Relaxed structures: R-3m Sr2NI(0001) on F-43m GaAs(111)B

4 cells of Sr2NI(0001) on 4 of GaAs(111)B, with [2-1-10] along [10-1]; the film is strained by −0.2% and −0.2% in the plane and +0.2% along its normal. The learned potential PET-MAD placed the film on the substrate, for up to three pairs of terminations. DFT then relaxed up to 6 Å on each side of the interface, with the rest of the substrate held and the rest of the film rigid, and the same atoms of each slab alone.

The interface (28 As, 28 Ga, 12 I, 12 N and 24 Sr atoms), relaxed in r2SCAN+rVV10:
104
Lattice="7.9899 0 0 -3.9949 6.9194 0 0 0 60.48" pbc="T T F"
Ga 3.992 2.481 7.45
Ga 2.153 5.671 7.446
As -0.003 0.291 7.534
As -1.746 3.308 7.532
As 1.741 3.31 7.531
Ga -2.154 5.673 7.45
As 0 6.915 7.594
Ga 0.002 0.004 10.015
Ga -1.991 3.454 10.015
Ga 1.993 3.455 10.012
Ga 0.003 6.918 10.089
As 1.993 1.155 10.879
As 6.001 1.155 10.88
As 0.002 4.604 10.879
As 3.996 4.611 10.869
Ga 1.998 1.153 13.316
Ga 5.992 1.153 13.316
Ga 0 4.613 13.316
Ga 3.995 4.613 13.316
As 0 2.307 14.132
As 3.995 2.307 14.132
As -1.998 5.766 14.132
As 1.998 5.766 14.132
Ga 0 2.307 16.578
Ga 3.995 2.307 16.578
Ga -1.998 5.766 16.578
Ga 1.998 5.766 16.578
As 0 0 17.393
As 3.995 0 17.393
As -1.997 3.46 17.393
As 1.997 3.46 17.393
Ga 0 0 19.84
Ga 3.995 0 19.84
Ga -1.997 3.46 19.84
Ga 1.997 3.46 19.84
As 1.998 1.153 20.655
As 5.992 1.153 20.655
As 0 4.613 20.655
As 3.995 4.613 20.655
Ga 1.998 1.153 23.102
Ga 5.992 1.153 23.102
Ga 0 4.613 23.102
Ga 3.995 4.613 23.102
As 3.996 2.305 23.743
As -0.002 2.304 23.983
As -2.001 5.769 23.974
As 1.998 5.77 23.976
Ga 4.008 2.287 26.099
Ga -0.015 2.423 26.513
Ga -1.909 5.727 26.486
Ga 1.888 5.732 26.499
As 7.981 0.008 26.953
As 3.973 0.146 27.325
As 2.134 3.393 27.261
As 5.849 3.414 27.294
Ga 3.931 2.413 29.039
I 4.028 6.837 29.824
I 0.042 4.517 30.11
Sr 0.064 2.205 32.39
Sr 4.061 2.179 32.432
Sr -1.931 5.638 32.394
Sr 2.049 5.631 32.391
N 2.081 3.324 33.724
N 6.037 3.326 33.724
N 0.062 6.812 33.724
N 4.056 6.796 33.759
Sr 2.058 1.028 35.041
Sr 6.058 1.027 35.04
Sr 0.062 4.49 35.026
Sr 4.057 4.489 35.042
I 0.066 2.179 37.586
I 4.061 2.179 37.586
I -1.932 5.638 37.586
I 2.063 5.638 37.586
Sr 2.063 3.332 40.133
Sr 6.058 3.332 40.133
Sr 0.066 6.792 40.133
Sr 4.06 6.792 40.133
N 2.063 1.025 41.451
N 6.058 1.025 41.451
N 0.066 4.485 41.451
N 4.061 4.485 41.451
Sr 0.066 2.179 42.769
Sr 4.061 2.179 42.769
Sr -1.932 5.638 42.769
Sr 2.063 5.638 42.769
I 2.063 3.332 45.316
I 6.058 3.332 45.316
I 0.066 6.792 45.316
I 4.06 6.792 45.316
Sr 6.044 1.033 47.833
Sr 0.051 4.493 47.833
Sr 2.074 1.018 47.86
Sr 4.072 4.478 47.86
N 0.074 2.169 49.131
N 2.071 5.628 49.131
N 4.03 2.19 49.177
N -1.963 5.65 49.177
Sr 2.015 3.359 50.447
Sr 4.013 6.819 50.447
Sr -1.879 3.301 50.517
Sr 0.119 6.76 50.517
I 6.082 1.01 52.88
I 0.089 4.47 52.88

The strained slab of R-3m Sr2NI(0001) alone (12 I, 12 N and 24 Sr atoms), relaxed in r2SCAN+rVV10:
48
Lattice="7.9899 0 0 -3.9949 6.9194 0 0 0 36" pbc="T T F"
I -3.907 6.77 6.549
I 0.086 4.464 6.591
Sr 0.089 2.149 8.96
Sr 4.084 2.152 9.028
Sr -1.917 5.617 8.961
Sr 2.092 5.616 8.96
N 2.114 3.291 10.261
N 6.052 3.29 10.26
N 0.088 6.801 10.261
N -3.906 6.766 10.442
Sr 2.071 0.991 11.629
Sr 6.096 0.991 11.629
Sr 0.089 4.46 11.575
Sr 4.083 4.477 11.629
I 0.09 2.151 14.151
I 4.085 2.151 14.151
I -1.907 5.61 14.151
I 2.088 5.61 14.151
Sr -1.907 3.304 16.699
Sr 2.088 3.304 16.699
Sr -3.905 6.763 16.699
Sr 0.09 6.763 16.699
N 2.088 0.997 18.017
N 6.083 0.997 18.017
N 0.09 4.457 18.017
N 4.085 4.457 18.017
Sr 0.09 2.151 19.335
Sr 4.085 2.151 19.335
Sr -1.907 5.61 19.335
Sr 2.088 5.61 19.335
I -1.907 3.304 21.882
I 2.088 3.304 21.882
I -3.905 6.763 21.882
I 0.09 6.763 21.882
Sr 2.099 0.99 24.425
Sr 6.068 1.005 24.399
Sr 0.076 4.465 24.399
Sr 4.096 4.45 24.425
N 0.098 2.141 25.696
N 4.055 2.162 25.743
N -1.938 5.622 25.743
N 2.096 5.6 25.696
Sr 2.04 3.331 27.013
Sr 4.038 6.791 27.013
Sr -1.854 3.272 27.083
Sr 0.144 6.732 27.083
I 6.107 0.982 29.445
I 0.114 4.442 29.445

The interface (28 As, 28 Ga, 12 I, 12 N and 24 Sr atoms), relaxed in r2SCAN+rVV10:
104
Lattice="7.9899 0 0 -3.9949 6.9194 0 0 0 61.44" pbc="T T F"
As -2.003 5.761 6.946
Ga -2.003 3.704 8.504
Ga -3.782 6.794 8.513
Ga -0.223 6.79 8.515
As 5.984 1.148 9.033
Ga 1.994 3.463 9.388
As 1.994 1.129 9.652
As -0.03 4.619 9.653
As 4.017 4.624 9.656
Ga 5.992 1.155 11.75
Ga 1.997 1.166 12.074
Ga 0.011 4.606 12.074
Ga 3.985 4.607 12.077
As 0 2.307 12.808
As 3.995 2.307 12.808
As -1.998 5.766 12.808
As 1.998 5.766 12.808
Ga 0 2.307 15.255
Ga 3.995 2.307 15.255
Ga -1.998 5.766 15.255
Ga 1.998 5.766 15.255
As 0 0 16.07
As 3.995 0 16.07
As -1.997 3.46 16.07
As 1.997 3.46 16.07
Ga 0 0 18.517
Ga 3.995 0 18.517
Ga -1.997 3.46 18.517
Ga 1.997 3.46 18.517
As 1.998 1.153 19.332
As 5.992 1.153 19.332
As 0 4.613 19.332
As 3.995 4.613 19.332
Ga 1.998 1.153 21.778
Ga 5.992 1.153 21.778
Ga 0 4.613 21.778
Ga 3.995 4.613 21.778
As 0 2.307 22.594
As 3.995 2.307 22.594
As -1.998 5.766 22.594
As 1.998 5.766 22.594
Ga -0.01 2.305 25.032
Ga -2.002 5.767 25.033
Ga 1.994 5.774 25.032
Ga 3.986 2.31 25.067
As 7.987 0.001 25.739
As -1.976 3.476 25.883
As 1.957 3.482 25.872
As -0.004 6.891 25.882
Ga -3.993 6.916 28.128
Ga 3.99 0.486 28.287
Ga 2.408 3.22 28.267
Ga 5.566 3.217 28.288
As 1.876 1.102 29.281
As 6.108 1.083 29.284
As 3.976 4.74 29.283
I -0.019 4.616 31.672
I 3.985 2.305 31.997
Sr -1.974 3.468 34.198
Sr 1.959 3.47 34.197
Sr -0.005 6.881 34.197
Sr 3.992 6.91 34.199
N 1.951 1.123 35.481
N 6.024 1.124 35.483
N 3.989 4.65 35.484
N -0.005 4.605 35.629
Sr -0.005 2.296 36.841
Sr 3.991 2.298 36.773
Sr -2.003 5.758 36.841
Sr 1.994 5.758 36.841
I 1.996 3.448 39.35
I 5.991 3.448 39.35
I -0.001 6.907 39.35
I 3.993 6.907 39.35
Sr 1.996 1.141 41.897
Sr 5.991 1.141 41.897
Sr -0.001 4.601 41.897
Sr 3.993 4.601 41.897
N -0.001 2.294 43.215
N 3.993 2.294 43.215
N -1.999 5.754 43.215
N 1.996 5.754 43.215
Sr 1.996 3.448 44.533
Sr 5.991 3.448 44.533
Sr -0.001 6.907 44.533
Sr 3.993 6.907 44.533
I 1.996 1.141 47.081
I 5.991 1.141 47.081
I -0.001 4.601 47.081
I 3.993 4.601 47.081
Sr 0.01 2.287 49.624
Sr 3.979 2.302 49.597
Sr 2.007 5.747 49.624
Sr -2.013 5.762 49.597
N 5.999 3.438 50.895
N 1.965 3.459 50.941
N 0.007 6.898 50.895
N 3.963 6.919 50.941
Sr 5.943 1.168 52.211
Sr -0.049 4.628 52.211
Sr 2.049 1.11 52.281
Sr 4.047 4.569 52.281
I 4.017 2.279 54.644
I -1.975 5.739 54.644
